Relaxed point defects in Sn4TeSe7 (R3m)

Each is one defect in a periodic cell, named by the atoms that it adds and removes. Nearby atoms may have rearranged, and its site needn't be the most stable one. Unless it was free, the lattice is the bulk crystal's, which may come from another functional.

One Sn vacancy (Se28Sn15Te4, charge +2), relaxed in r2SCAN+rVV10:
47
Lattice="0 8.9979 6.2649 7.7924 -4.499 6.2649 7.7924 4.499 -6.2649" pbc="T T T"
Te 7.82 4.54 -1.903
Se 5.765 1.171 -1.595
Se 9.749 1.179 -1.617
Se 9.714 7.887 -1.562
Sn 5.835 3.427 -0.117
Sn 9.663 3.373 -0.043
Sn 7.762 6.794 -0.033
Sn 9.689 10.123 -0.031
Sn 13.388 3.236 0.166
Se 5.77 -1.027 1.505
Se 7.676 2.267 1.507
Se 15.491 2.268 1.537
Se 3.685 2.373 1.465
Se 5.804 5.617 1.485
Se 9.654 5.577 1.525
Se 7.75 9.026 1.538
Se 11.501 2.204 1.614
Sn 3.879 -2.175 3.081
Sn 0.003 4.498 3.136
Sn 7.722 4.479 3.084
Te 3.874 6.702 4.36
Te 11.694 6.74 4.383
Se 11.699 0.027 4.587
Se 5.837 -3.26 4.688
Se 3.932 -0.018 4.731
Se 9.64 3.323 4.692
Se 5.878 3.351 4.729
Se 13.627 3.401 4.653
Se 7.752 6.714 4.651
Te 9.729 -1.115 6.144
Sn 3.843 8.979 6.143
Sn 13.638 5.626 6.205
Sn 5.805 5.693 6.221
Sn 9.714 5.673 6.186
Sn 11.628 8.995 6.18
Sn 7.786 2.533 6.429
Se 5.899 1.094 7.694
Se 11.646 4.559 7.736
Se 1.933 7.912 7.747
Se 9.711 7.891 7.747
Se 13.563 7.887 7.732
Se 9.679 1.199 7.802
Se 3.896 4.596 7.793
Se 7.737 4.684 7.878
Sn 11.661 6.769 9.29
Se 7.765 2.244 10.917
Se 9.724 5.608 10.852

One Sn vacancy (Se28Sn15Te4, charge -2, atomic moments summing to 1.3 μB), relaxed in r2SCAN+rVV10:
47
Lattice="0 8.9979 6.2649 7.7924 -4.499 6.2649 7.7924 4.499 -6.2649" pbc="T T T"
Sn 11.658 2.263 -3.149
Te 7.833 4.476 -1.819
Se 13.594 1.144 -1.555
Se 9.734 1.181 -1.563
Se 3.881 4.451 -1.559
Se 11.635 4.471 -1.565
Se 5.871 7.899 -1.557
Se 5.843 1.174 -1.537
Se 9.703 7.845 -1.541
Sn 1.943 3.309 0.002
Sn 5.901 10.15 0.003
Sn 5.86 3.422 0.079
Sn 9.662 3.417 0.133
Sn 7.761 6.712 0.079
Se 5.621 5.754 1.376
Se 13.602 -1.069 1.506
Se 15.514 2.247 1.51
Se 9.671 5.665 1.542
Se 3.852 2.22 1.558
Se 7.718 2.301 1.553
Se 11.662 2.265 1.56
Se 1.9 5.545 1.576
Se 3.94 9.072 1.572
Se 7.798 9.051 1.568
Sn 11.704 -2.226 3.116
Sn 15.569 4.467 3.121
Te 7.861 -0.052 4.423
Te 3.983 6.691 4.426
Te 11.766 6.708 4.428
Se 5.882 3.329 4.742
Se 0.033 6.732 4.688
Se 7.845 6.725 4.731
Se 1.984 10.098 4.693
Se 9.968 3.237 4.918
Sn 5.791 -1.095 6.221
Sn 7.858 2.315 6.167
Sn 5.982 5.542 6.194
Sn 9.709 5.528 6.164
Sn 1.959 5.591 6.224
Sn 3.932 8.995 6.227
Sn 11.633 9.024 6.222
Se 5.881 1.138 7.78
Se 3.921 4.547 7.791
Se 5.816 7.82 7.794
Se 9.742 7.828 7.775
Se 1.956 7.865 7.763
Se 7.827 4.476 7.865

One Sn vacancy (Se28Sn15Te4, charge -4), relaxed in r2SCAN+rVV10:
47
Lattice="0 8.9979 6.2649 7.7924 -4.499 6.2649 7.7924 4.499 -6.2649" pbc="T T T"
Sn 3.914 2.269 -3.14
Sn 7.781 8.966 -3.138
Te 7.83 4.474 -1.814
Se 11.649 4.44 -1.55
Se 13.612 1.136 -1.539
Se 5.815 1.163 -1.549
Se 9.769 1.183 -1.548
Se 3.92 4.428 -1.547
Se 5.913 7.882 -1.544
Se 9.69 7.874 -1.548
Sn 11.656 0.022 -0.019
Sn 1.958 3.336 -0.015
Sn 13.599 3.387 -0.02
Sn 5.882 10.129 -0.015
Sn 5.902 3.414 0.121
Sn 7.785 6.675 0.121
Sn 9.664 3.416 0.152
Se 5.689 5.711 1.396
Se 7.766 2.194 1.484
Se 9.776 5.673 1.482
Se 3.852 2.22 1.564
Se 11.696 2.245 1.576
Se 7.795 9.049 1.566
Sn 11.672 11.254 3.121
Te 7.822 -0.05 4.43
Te 3.922 6.729 4.402
Te 11.745 6.742 4.431
Se 0.017 6.742 4.697
Se 1.961 10.107 4.7
Se 5.807 3.306 4.781
Se 7.827 6.806 4.775
Se 9.923 3.264 4.908
Sn 7.809 2.351 6.139
Sn 5.965 5.55 6.105
Sn 9.657 5.554 6.135
Sn 1.956 5.602 6.226
Sn 3.918 8.995 6.227
Se 7.767 -2.254 7.775
Se 5.882 1.093 7.811
Se 9.647 1.06 7.807
Se 7.791 4.499 7.848
Se 3.92 4.582 7.78
Se 11.695 4.607 7.803
Se 5.783 7.806 7.78
Se 1.951 7.868 7.768
Se 9.783 7.853 7.808
Se 13.626 7.893 7.775

One Sn vacancy (Se28Sn15Te4, charge -1, atomic moments summing to 2 μB), loosely relaxed in r2SCAN+rVV10:
47
Lattice="0 8.9979 6.2649 7.7924 -4.499 6.2649 7.7924 4.499 -6.2649" pbc="T T T"
Sn 3.903 2.256 -3.136
Te 7.811 4.482 -1.778
Se 3.892 4.459 -1.557
Se 11.636 4.46 -1.557
Se 5.87 7.892 -1.555
Se 13.599 1.138 -1.544
Se 5.837 1.167 -1.52
Se 9.742 1.192 -1.548
Se 9.7 7.85 -1.528
Sn 11.636 0.027 -0.032
Sn 1.976 3.325 -0.011
Sn 13.579 3.388 -0.031
Sn 5.901 10.127 -0.006
Sn 5.832 3.411 0.104
Sn 9.717 3.402 0.135
Sn 7.746 6.728 0.1
Se 5.634 5.74 1.413
Se 9.753 5.696 1.494
Se 3.858 2.216 1.574
Se 11.692 2.247 1.585
Se 7.75 2.308 1.557
Se 7.799 9.043 1.576
Sn 15.58 4.488 3.129
Te 7.829 -0.064 4.42
Te 3.947 6.712 4.415
Te 11.758 6.727 4.43
Se 5.844 3.34 4.712
Se 0.036 6.729 4.707
Se 7.833 6.709 4.702
Se 1.979 10.099 4.711
Se 9.926 3.261 4.853
Sn 7.82 2.308 6.13
Sn 1.963 5.591 6.244
Sn 5.945 5.563 6.166
Sn 9.704 5.552 6.15
Sn 3.927 8.988 6.243
Se 7.768 -2.221 7.79
Se 5.884 1.129 7.778
Se 9.699 1.073 7.796
Se 3.93 4.538 7.796
Se 7.808 4.474 7.805
Se 11.716 4.557 7.808
Se 5.824 7.816 7.793
Se 9.749 7.824 7.784
Se 1.953 7.863 7.777
Se 13.593 7.886 7.785
Sn 3.879 6.752 9.377

One Sn vacancy (Se28Sn15Te4, charge -3, atomic moments summing to 0.6 μB), relaxed in r2SCAN+rVV10:
47
Lattice="0 8.9979 6.2649 7.7924 -4.499 6.2649 7.7924 4.499 -6.2649" pbc="T T T"
Sn 11.662 2.26 -3.136
Te 7.845 4.465 -1.81
Se 9.735 1.182 -1.554
Se 3.882 4.433 -1.574
Se 11.634 4.47 -1.556
Se 5.889 7.911 -1.575
Se 13.598 1.141 -1.546
Se 5.847 1.181 -1.518
Se 9.691 7.838 -1.521
Sn 11.632 0.026 -0.036
Sn 1.942 3.303 -0.005
Sn 13.585 3.404 -0.039
Sn 5.901 10.157 -0.007
Sn 5.855 3.446 0.103
Sn 7.732 6.702 0.101
Sn 9.655 3.421 0.16
Se 5.61 5.757 1.35
Se 13.605 -1.068 1.507
Se 15.516 2.243 1.51
Se 9.682 5.672 1.541
Se 3.838 2.213 1.567
Se 7.722 2.282 1.551
Se 11.671 2.261 1.568
Se 7.794 9.066 1.569
Sn 11.702 -2.229 3.124
Sn 15.57 4.473 3.126
Te 7.854 -0.054 4.425
Te 3.955 6.711 4.416
Te 11.762 6.719 4.43
Se 5.92 3.349 4.71
Se 0.034 6.749 4.692
Se 7.846 6.687 4.707
Se 1.967 10.087 4.696
Se 10.003 3.219 4.94
Sn 7.872 2.325 6.153
Sn 5.965 5.55 6.169
Sn 9.71 5.513 6.151
Sn 1.964 5.591 6.218
Sn 3.933 8.993 6.221
Se 9.675 1.028 7.838
Se 5.889 1.135 7.766
Se 3.923 4.562 7.791
Se 11.737 4.6 7.836
Se 5.802 7.81 7.794
Se 9.749 7.825 7.765
Se 1.962 7.861 7.769
Se 7.817 4.484 7.855

One Te vacancy (Se28Sn16Te3, charge +2), relaxed in r2SCAN+rVV10:
47
Lattice="0 8.9979 6.2649 7.7924 -4.499 6.2649 7.7924 4.499 -6.2649" pbc="T T T"
Se 1.996 1.159 -1.583
Se 13.591 1.153 -1.585
Se 7.788 11.196 -1.586
Se 5.872 1.198 -1.543
Se 9.724 1.22 -1.544
Se 3.971 4.462 -1.533
Se 11.599 4.469 -1.546
Se 5.914 7.827 -1.536
Se 9.697 7.815 -1.548
Sn 7.816 7.011 0.146
Sn 5.633 3.231 0.15
Sn 9.964 3.248 0.157
Se 5.929 5.582 1.431
Se 7.81 2.319 1.475
Se 9.691 5.582 1.472
Se 3.788 2.2 1.641
Se 11.795 2.194 1.641
Se 7.787 9.12 1.645
Sn 11.716 -2.225 3.103
Sn 7.802 4.499 3.17
Te 7.806 0.029 4.4
Te 3.924 6.735 4.42
Te 11.677 6.723 4.405
Se 5.857 3.398 4.688
Se 9.727 3.386 4.709
Se 7.781 6.733 4.688
Sn 5.868 -1.133 6.226
Sn 9.716 -1.135 6.23
Sn 1.949 5.655 6.229
Sn 13.64 5.65 6.231
Sn 3.873 8.984 6.233
Sn 11.712 8.986 6.228
Sn 7.787 2.269 6.253
Sn 5.854 5.622 6.255
Sn 9.722 5.623 6.255
Se 7.796 -2.246 7.795
Se 5.85 1.087 7.8
Se 9.706 1.067 7.795
Se 3.87 4.549 7.79
Se 7.784 4.508 7.808
Se 11.725 4.561 7.793
Se 1.939 7.88 7.776
Se 5.792 7.873 7.793
Se 9.778 7.893 7.801
Se 13.64 7.871 7.795
Sn 7.786 -0.033 9.369
Sn 3.862 6.769 9.359

One Se vacancy (Se27Sn16Te4, charge +2), relaxed in r2SCAN+rVV10:
47
Lattice="0 8.9979 6.2649 7.7924 -4.499 6.2649 7.7924 4.499 -6.2649" pbc="T T T"
Se 9.723 3.454 -4.658
Te 7.886 4.575 -1.802
Se 9.767 1.15 -1.572
Se 3.925 4.465 -1.56
Se 11.676 4.485 -1.563
Se 5.936 7.892 -1.579
Se 7.82 11.157 -1.585
Sn 3.925 0.046 -0.019
Sn 11.707 0.011 -0.013
Sn 5.813 3.341 -0.023
Sn 9.773 3.332 0.014
Sn 1.967 3.358 -0.023
Sn 5.863 10.114 -0.009
Sn 7.624 6.625 0.138
Se 11.717 2.24 1.543
Se 3.874 2.263 1.549
Se 7.753 2.298 1.532
Se 9.69 5.588 1.541
Se 7.93 8.927 1.451
Se 3.943 9.02 1.532
Se 5.852 12.32 1.539
Se 5.77 5.603 1.611
Sn 15.345 4.627 2.939
Sn 3.918 11.235 3.115
Sn 3.917 -2.238 3.163
Sn 7.794 4.468 3.167
Te 7.834 -0.014 4.441
Te 3.892 6.653 4.457
Te 11.719 6.742 4.457
Se 5.862 3.39 4.714
Se 9.749 3.369 4.697
Se 7.784 6.711 4.694
Se 1.998 10.112 4.707
Se 5.86 10.121 4.693
Sn 5.814 -1.138 6.189
Sn 7.807 2.281 6.206
Sn 9.745 5.614 6.247
Sn 5.895 5.617 6.283
Sn 1.974 5.843 6.387
Se 5.738 1.189 7.736
Se 7.768 -2.162 7.832
Se 7.823 4.485 7.808
Se 3.89 4.558 7.795
Se 5.791 7.877 7.809
Se 9.786 7.852 7.82
Se 9.659 1.077 7.856
Se 5.853 5.627 10.953

One interstitial Sn atom (Se28Sn17Te4, charge +2), relaxed in r2SCAN+rVV10:
49
Lattice="0 8.9979 6.2649 7.7924 -4.499 6.2649 7.7924 4.499 -6.2649" pbc="T T T"
Sn 3.887 2.249 -3.112
Te 7.83 4.458 -1.787
Se 13.616 1.131 -1.573
Se 11.645 4.442 -1.569
Se 5.849 7.879 -1.565
Se 1.949 1.131 -1.539
Se 5.819 1.14 -1.539
Se 3.883 4.495 -1.546
Sn 3.88 0.052 0.001
Sn 9.686 3.228 0.005
Sn 13.639 3.3 -0.018
Sn 1.967 3.361 0
Sn 5.786 3.371 -0.011
Sn 7.728 6.744 -0.04
Sn 5.871 10.104 0.024
Se 11.672 2.24 1.527
Se 9.724 5.552 1.531
Se 7.86 8.965 1.507
Se 5.798 -1.087 1.576
Se 3.868 2.271 1.574
Se 7.726 2.275 1.57
Se 5.864 5.641 1.558
Se 5.823 12.337 1.567
Se 9.736 12.352 1.558
Sn 7.793 4.519 3.126
Sn 15.552 4.511 3.13
Sn 11.669 11.229 3.125
Te 7.792 0.003 4.495
Te 3.956 6.748 4.473
Te 11.748 6.716 4.457
Se 1.935 3.386 4.651
Se 5.868 3.438 4.701
Se 9.721 3.392 4.691
Se 15.574 6.739 4.693
Se 7.851 6.754 4.689
Se 9.765 10.064 4.697
Sn 3.882 2.253 6.233
Sn 1.918 5.694 6.216
Sn 7.858 2.285 6.252
Sn 9.776 5.632 6.258
Sn 5.941 5.742 6.269
Sn 11.708 8.964 6.265
Se 7.767 -2.206 7.823
Se 5.843 1.126 7.824
Se 9.688 1.118 7.828
Se 7.792 4.523 7.79
Se 11.698 4.53 7.822
Se 3.94 4.551 7.788
Se 9.764 7.861 7.833

One interstitial Sn atom (Se28Sn17Te4, charge +4), relaxed in r2SCAN+rVV10:
49
Lattice="0 8.9979 6.2649 7.7924 -4.499 6.2649 7.7924 4.499 -6.2649" pbc="T T T"
Te 7.919 4.506 -1.82
Se 9.769 1.153 -1.554
Se 13.606 1.157 -1.572
Se 5.866 7.888 -1.562
Se 7.782 11.219 -1.568
Se 1.977 1.138 -1.525
Se 5.823 1.138 -1.522
Se 11.702 4.368 -1.534
Se 3.89 4.465 -1.529
Se 9.591 7.962 -1.501
Sn 5.932 3.438 -0.124
Sn 5.835 10.124 0.031
Sn 9.676 3.287 0.09
Sn 13.726 3.299 0.058
Sn 7.66 6.715 0.071
Sn 9.7 10.266 0.06
Se 3.927 2.236 1.433
Se 11.697 2.283 1.537
Se 9.738 5.641 1.477
Se 7.802 8.996 1.541
Se 1.978 -1.072 1.597
Se 5.761 -1.105 1.597
Se 9.736 -1.119 1.56
Se 0.063 2.291 1.586
Se 7.722 2.31 1.587
Se 1.947 5.532 1.595
Se 5.814 5.575 1.594
Sn 7.903 4.585 3.058
Sn 15.444 4.573 3.062
Sn 11.666 11.098 3.06
Sn 3.863 2.271 3.96
Te 7.773 0.023 4.445
Te 3.965 6.651 4.441
Te 11.742 6.731 4.445
Se 5.969 3.423 4.736
Se 9.699 3.389 4.692
Se 7.776 6.708 4.705
Sn 9.685 -1.099 6.183
Sn 3.896 8.895 6.154
Sn 7.918 2.212 6.334
Sn 9.751 5.639 6.262
Sn 11.691 8.986 6.272
Sn 5.885 5.717 6.353
Se 3.868 4.492 7.733
Se 5.821 1.142 7.759
Se 7.773 4.481 7.8
Se 11.669 4.522 7.825
Se 13.61 7.867 7.834
Sn 11.675 6.75 9.372

One interstitial Sn atom (Se28Sn17Te4, charge -2), relaxed in r2SCAN+rVV10:
49
Lattice="0 8.9979 6.2649 7.7924 -4.499 6.2649 7.7924 4.499 -6.2649" pbc="T T T"
Se 9.764 3.364 -4.586
Se 7.786 6.767 -4.607
Sn 4.497 2.635 -2.927
Te 7.786 4.475 -1.803
Se 9.699 7.906 -1.571
Se 5.95 1.107 -1.436
Se 3.968 4.651 -1.423
Se 1.541 0.887 -1.098
Sn 13.654 3.326 -0.005
Sn 9.778 3.354 -0.021
Sn 7.769 6.772 -0.019
Sn 9.685 10.125 0.029
Sn 3.912 -0.01 0.105
Sn 1.97 3.408 0.113
Sn 5.888 3.385 0.148
Se 9.69 5.605 1.546
Se 7.816 2.219 1.595
Se 11.701 2.208 1.563
Se 1.931 5.646 1.625
Se 5.804 5.635 1.603
Se 7.74 8.985 1.603
Se 3.924 2.241 1.659
Sn 7.733 4.467 3.058
Sn 11.706 11.217 3.138
Sn 15.56 4.52 3.152
Te 11.798 6.788 4.266
Te 7.847 -0.078 4.404
Te 3.817 6.808 4.428
Se 9.705 3.314 4.484
Se 7.71 6.752 4.492
Se 13.61 3.339 4.649
Se 9.741 10.114 4.638
Se 3.932 -0.038 4.692
Se 5.845 3.377 4.686
Se 15.556 6.752 4.679
Sn 9.73 5.617 5.792
Sn 7.826 2.201 6.176
Sn 13.628 5.573 6.209
Sn 5.815 5.674 6.17
Sn 11.666 9.002 6.183
Se 9.476 7.898 7.531
Se 11.522 4.267 7.561
Se 13.768 7.944 7.692
Se 5.867 1.09 7.801
Se 3.922 4.526 7.798
Se 7.816 4.504 7.765
Se 5.858 7.84 7.855
Sn 9.927 5.777 9.007
Se 5.837 5.593 10.926

One interstitial Te atom (Se28Sn16Te5, charge +2), relaxed in r2SCAN+rVV10:
49
Lattice="0 8.9979 6.2649 7.7924 -4.499 6.2649 7.7924 4.499 -6.2649" pbc="T T T"
Sn 4.065 2.429 -3.202
Sn 11.6 2.279 -3.001
Se 6.325 1.638 -1.865
Te 7.707 4.568 -1.825
Se 13.541 1.143 -1.562
Se 9.708 7.843 -1.588
Se 9.644 1.206 -1.502
Se 11.6 4.527 -1.522
Sn 7.726 6.832 -0.057
Sn 11.589 0.071 -0.019
Sn 13.544 3.371 0.013
Sn 5.765 3.512 0.026
Sn 9.688 10.092 0.039
Sn 9.663 3.447 0.054
Sn 3.836 0.036 0.243
Se 3.88 2.304 1.547
Se 4.065 9.074 1.475
Se 7.733 9.073 1.503
Se 11.597 2.288 1.568
Se 7.671 2.36 1.598
Se 13.638 5.606 1.574
Se 5.764 5.715 1.558
Se 9.59 5.674 1.606
Se 9.702 12.361 1.565
Se 5.804 -1.181 1.666
Se 11.646 9.025 1.69
Sn 7.664 4.559 3.123
Te 3.574 5.904 4.03
Te 5.387 8.06 4.071
Te 7.672 -0.066 4.351
Te 11.489 6.813 4.412
Se 13.59 3.44 4.613
Se 2.228 10.035 4.588
Se 11.64 0.057 4.676
Se 9.595 3.502 4.657
Se 5.77 3.495 4.847
Se 7.551 6.846 4.886
Sn 13.666 5.726 6.042
Sn 9.675 -1.204 6.098
Sn 7.734 2.195 6.182
Sn 9.842 5.547 6.416
Sn 6.008 5.418 6.706
Se 9.685 1.028 7.633
Se 13.623 7.962 7.618
Se 7.775 -2.232 7.742
Se 9.738 7.825 7.887
Se 7.983 4.382 8.003
Sn 7.784 -0.043 9.343
Se 7.862 2.24 10.862

One interstitial Te atom (Se28Sn16Te5, charge +4), loosely relaxed in r2SCAN+rVV10:
49
Lattice="0 8.9979 6.2649 7.7924 -4.499 6.2649 7.7924 4.499 -6.2649" pbc="T T T"
Sn 3.979 2.287 -3.162
Te 9.798 5.67 -2.999
Te 7.66 4.317 -1.86
Se 9.748 1.131 -1.569
Se 13.61 1.146 -1.571
Se 2.045 1.181 -1.566
Se 4.008 4.526 -1.557
Se 5.921 7.849 -1.614
Se 5.917 1.206 -1.497
Se 11.66 4.462 -1.54
Sn 9.702 10.207 0.035
Sn 9.709 3.229 0.079
Sn 13.656 3.288 0.059
Sn 7.691 6.798 0.069
Sn 5.798 3.392 0.164
Se 9.658 5.569 1.42
Se 1.973 -1.074 1.526
Se 0.115 2.296 1.515
Se 3.883 2.285 1.549
Se 13.603 5.564 1.536
Se 7.799 9.037 1.531
Se 9.787 -1.119 1.576
Se 11.709 2.227 1.564
Se 7.756 2.288 1.643
Se 5.826 5.653 1.619
Se 3.93 9.051 1.569
Sn 11.709 11.169 3.108
Sn 7.813 4.535 3.214
Te 7.726 -0.04 4.431
Te 3.898 6.681 4.435
Te 11.665 6.684 4.407
Se 1.961 3.368 4.694
Se 5.842 3.396 4.707
Se 9.721 3.394 4.732
Se 0.02 6.735 4.689
Se 7.819 6.753 4.738
Sn 9.793 -1.03 6.128
Sn 7.765 2.292 6.233
Sn 13.617 5.612 6.216
Sn 3.973 8.998 6.159
Sn 11.68 8.963 6.226
Sn 5.889 5.601 6.263
Sn 9.704 5.595 6.323
Se 13.636 7.858 7.718
Se 9.7 1.116 7.772
Se 3.839 4.532 7.781
Se 5.772 7.855 7.808
Se 7.743 4.47 7.855
Sn 7.773 0.09 9.348

One interstitial Te atom (Se28Sn16Te5, charge -2), loosely relaxed in r2SCAN+rVV10:
49
Lattice="0 8.9979 6.2649 7.7924 -4.499 6.2649 7.7924 4.499 -6.2649" pbc="T T T"
Te 9.766 5.597 -3.034
Te 7.602 4.38 -1.796
Se 5.875 1.123 -1.563
Se 5.866 7.85 -1.6
Sn 9.724 10.126 0.027
Sn 5.824 3.337 0.142
Sn 9.721 3.277 0.1
Sn 13.591 3.326 0.089
Sn 7.741 6.743 0.089
Se 3.885 2.338 1.526
Se 5.892 12.34 1.489
Se 9.695 12.375 1.518
Se 5.788 -1.116 1.557
Se 11.703 2.166 1.626
Se 5.831 5.624 1.642
Se 13.625 5.612 1.622
Se 9.732 5.657 1.641
Se 7.793 9.021 1.562
Se 7.769 2.216 1.68
Sn 11.713 11.18 3.144
Sn 3.981 11.26 3.086
Sn 7.827 4.519 3.185
Te 7.675 0.044 4.382
Te 3.868 6.742 4.414
Te 11.672 6.692 4.411
Se 9.759 -3.289 4.63
Se 11.771 0.044 4.618
Se 9.748 10.063 4.629
Se 3.967 0.031 4.711
Se 2.023 3.382 4.707
Se 5.816 3.432 4.714
Se 9.725 3.374 4.735
Se 0.042 6.727 4.683
Se 7.805 6.768 4.73
Sn 9.759 -0.99 6.047
Sn 13.629 5.592 6.204
Sn 3.902 9.029 6.161
Sn 11.688 8.965 6.215
Sn 7.746 2.293 6.269
Sn 9.73 5.612 6.29
Sn 5.872 5.657 6.256
Se 7.869 -2.224 7.681
Se 9.749 1.108 7.753
Se 3.921 4.517 7.82
Se 11.701 4.508 7.816
Se 9.776 7.862 7.836
Se 7.78 4.529 7.86
Sn 7.799 0.037 9.375
Se 5.849 5.632 10.946

One interstitial Se atom (Se29Sn16Te4, charge +2), relaxed in r2SCAN+rVV10:
49
Lattice="0 8.9979 6.2649 7.7924 -4.499 6.2649 7.7924 4.499 -6.2649" pbc="T T T"
Se 9.724 3.369 -4.664
Se 5.822 3.342 -4.525
Sn 7.67 8.988 -2.991
Sn 3.865 2.299 -2.911
Te 7.793 4.413 -1.775
Se 11.66 4.386 -1.535
Se 1.891 1.207 -1.41
Se 5.816 1.17 -1.415
Se 3.859 4.542 -1.404
Se 5.844 7.874 -1.363
Sn 13.546 3.079 -0.103
Sn 9.703 3.185 -0.012
Sn 7.88 6.701 0.003
Sn 3.85 0.118 0.104
Sn 5.813 3.398 0.123
Sn 11.691 -0.086 0.155
Sn 1.936 3.425 0.151
Sn 5.984 9.954 0.423
Se 9.802 5.444 1.502
Se 13.489 5.583 1.533
Se 5.816 -1.049 1.62
Se 7.776 2.211 1.633
Se 11.664 2.163 1.617
Se 9.745 -1.154 1.707
Se 3.852 2.309 1.707
Se 15.459 2.338 1.655
Se 5.981 5.65 1.655
Se 8.041 8.906 1.672
Se 3.884 8.958 1.875
Te 12.124 7.353 2.826
Sn 3.886 -2.232 3.115
Sn 7.916 4.449 3.162
Te 3.911 6.94 4.386
Te 7.734 0.003 4.608
Se 1.903 3.427 4.663
Se 5.903 3.531 4.702
Se 8.099 6.747 4.696
Se 9.872 9.93 4.672
Se 13.581 9.909 4.654
Se 15.347 6.754 4.788
Se 9.757 3.331 4.852
Se 11.78 6.351 5.191
Sn 1.823 5.762 6.092
Sn 6.032 5.915 6.077
Sn 7.735 2.355 6.28
Sn 9.656 5.475 6.571
Se 3.992 4.772 7.369
Se 7.604 4.53 7.927
Se 9.516 1.181 7.961

One interstitial Se atom (Se29Sn16Te4, charge +4), loosely relaxed in r2SCAN+rVV10:
49
Lattice="0 8.9979 6.2649 7.7924 -4.499 6.2649 7.7924 4.499 -6.2649" pbc="T T T"
Sn 7.759 8.908 -3.103
Te 7.596 4.055 -2.032
Se 6.288 1.759 -1.855
Se 11.667 4.385 -1.63
Se 5.84 7.789 -1.553
Se 9.631 7.706 -1.523
Se 3.922 4.67 -1.415
Sn 9.764 3.236 -0.06
Sn 2.027 3.54 0.128
Sn 9.653 9.992 0.054
Sn 5.79 3.496 0.18
Sn 7.691 6.916 0.166
Sn 3.831 0.016 0.626
Se 9.767 -0.945 1.357
Se 9.612 5.538 1.419
Se 11.724 2.225 1.475
Se 0.095 2.281 1.517
Se 7.772 2.291 1.565
Se 1.929 5.698 1.643
Se 7.691 9.087 1.637
Se 9.647 12.261 1.62
Se 3.873 2.347 1.722
Se 5.842 5.667 1.678
Sn 11.717 -1.8 2.972
Sn 7.858 4.438 3.198
Sn 11.687 11.113 3.183
Te 7.997 -0.436 4.19
Te 11.687 6.65 4.262
Se 3.825 8.673 4.348
Se 9.351 -2.753 4.411
Te 3.883 6.157 4.354
Se 9.729 10.025 4.613
Se 5.948 3.218 4.726
Se 0.05 6.671 4.655
Se 7.741 6.701 4.687
Se 9.745 3.316 4.786
Sn 13.633 5.671 6.134
Sn 11.699 8.993 6.054
Sn 5.864 -1.226 6.185
Sn 9.736 5.706 6.178
Sn 5.927 5.524 6.316
Sn 7.843 2.446 6.47
Se 13.645 8.012 7.58
Se 5.923 1.044 7.723
Se 3.914 4.462 7.82
Se 11.693 4.803 7.788
Se 5.857 7.798 7.834
Se 7.849 4.616 7.939
Se 5.874 5.538 10.874

Sn in place of one Te atom (Se28Sn17Te3, charge +2), relaxed in r2SCAN+rVV10:
48
Lattice="0 8.9979 6.2649 7.7924 -4.499 6.2649 7.7924 4.499 -6.2649" pbc="T T T"
Sn 7.864 4.548 -3.174
Sn 3.959 2.279 -3.117
Sn 11.612 2.253 -3.118
Sn 7.768 8.923 -3.131
Se 5.923 1.185 -1.575
Se 4.032 4.519 -1.591
Se 11.456 4.496 -1.585
Se 9.666 7.703 -1.588
Se 2.018 1.199 -1.549
Se 9.631 1.233 -1.526
Se 5.91 7.749 -1.519
Sn 11.621 0.051 -0.051
Sn 5.864 10.06 -0.064
Sn 3.972 0.074 -0.04
Sn 9.896 3.247 0.222
Sn 5.729 3.279 0.174
Sn 7.81 6.951 0.222
Se 5.756 -1.126 1.607
Se 9.817 -1.094 1.631
Se 3.822 2.22 1.64
Se 7.817 2.282 1.617
Se 1.921 5.511 1.6
Se 5.931 5.616 1.566
Se 9.703 5.569 1.552
Se 13.644 5.584 1.629
Se 3.995 9.072 1.607
Se 11.652 9.051 1.596
Se 11.753 2.178 1.677
Se 7.778 9.093 1.662
Sn 7.797 4.498 3.264
Te 7.825 0.09 4.441
Te 11.676 6.742 4.456
Te 3.922 6.812 4.462
Se 15.57 6.655 4.644
Se 13.537 10.136 4.633
Se 7.772 6.748 4.731
Se 5.821 3.413 4.751
Se 9.725 3.359 4.75
Sn 5.74 -1.077 6.17
Sn 9.844 -1.052 6.174
Sn 1.947 5.534 6.171
Sn 7.769 2.296 6.334
Sn 5.865 5.623 6.317
Sn 9.716 5.606 6.318
Se 7.799 -2.264 7.763
Se 1.929 7.885 7.779
Se 13.671 7.894 7.789
Se 7.76 4.49 7.917

Sn in place of one Te atom (Se28Sn17Te3, charge +4), relaxed in r2SCAN+rVV10:
48
Lattice="0 8.9979 6.2649 7.7924 -4.499 6.2649 7.7924 4.499 -6.2649" pbc="T T T"
Sn 7.789 4.514 -3.221
Sn 3.941 2.309 -3.126
Sn 11.61 2.287 -3.136
Sn 7.766 8.941 -3.133
Se 2.034 1.202 -1.551
Se 13.545 1.189 -1.581
Se 11.516 4.522 -1.559
Se 9.681 7.736 -1.559
Se 7.769 11.153 -1.564
Se 5.941 1.264 -1.545
Se 9.644 1.257 -1.547
Se 4.045 4.511 -1.531
Se 5.914 7.745 -1.538
Sn 3.979 0.064 -0.067
Sn 11.611 0.071 -0.075
Sn 2.033 3.433 -0.06
Sn 5.849 10.023 -0.061
Sn 5.692 3.279 0.203
Sn 9.898 3.287 0.184
Sn 7.814 6.952 0.198
Se 5.922 5.596 1.517
Se 9.692 5.584 1.545
Se 5.751 -1.107 1.583
Se 9.807 -1.07 1.579
Se 3.809 2.214 1.638
Se 11.771 2.221 1.627
Se 7.815 2.328 1.552
Se 1.901 5.54 1.588
Se 13.634 5.562 1.57
Se 3.942 9.096 1.579
Se 7.789 9.111 1.637
Se 11.617 9.078 1.562
Sn 7.8 4.513 3.262
Te 7.806 0.039 4.472
Te 11.693 6.738 4.477
Te 3.93 6.753 4.487
Se 5.841 3.401 4.75
Se 9.741 3.393 4.78
Se 7.777 6.764 4.753
Sn 5.743 -1.062 6.171
Sn 1.936 5.542 6.174
Sn 7.785 2.307 6.313
Sn 5.872 5.618 6.314
Sn 9.695 5.63 6.313
Se 7.784 -2.248 7.749
Se 1.924 7.893 7.739
Se 13.643 7.89 7.755
Se 7.778 4.518 7.897
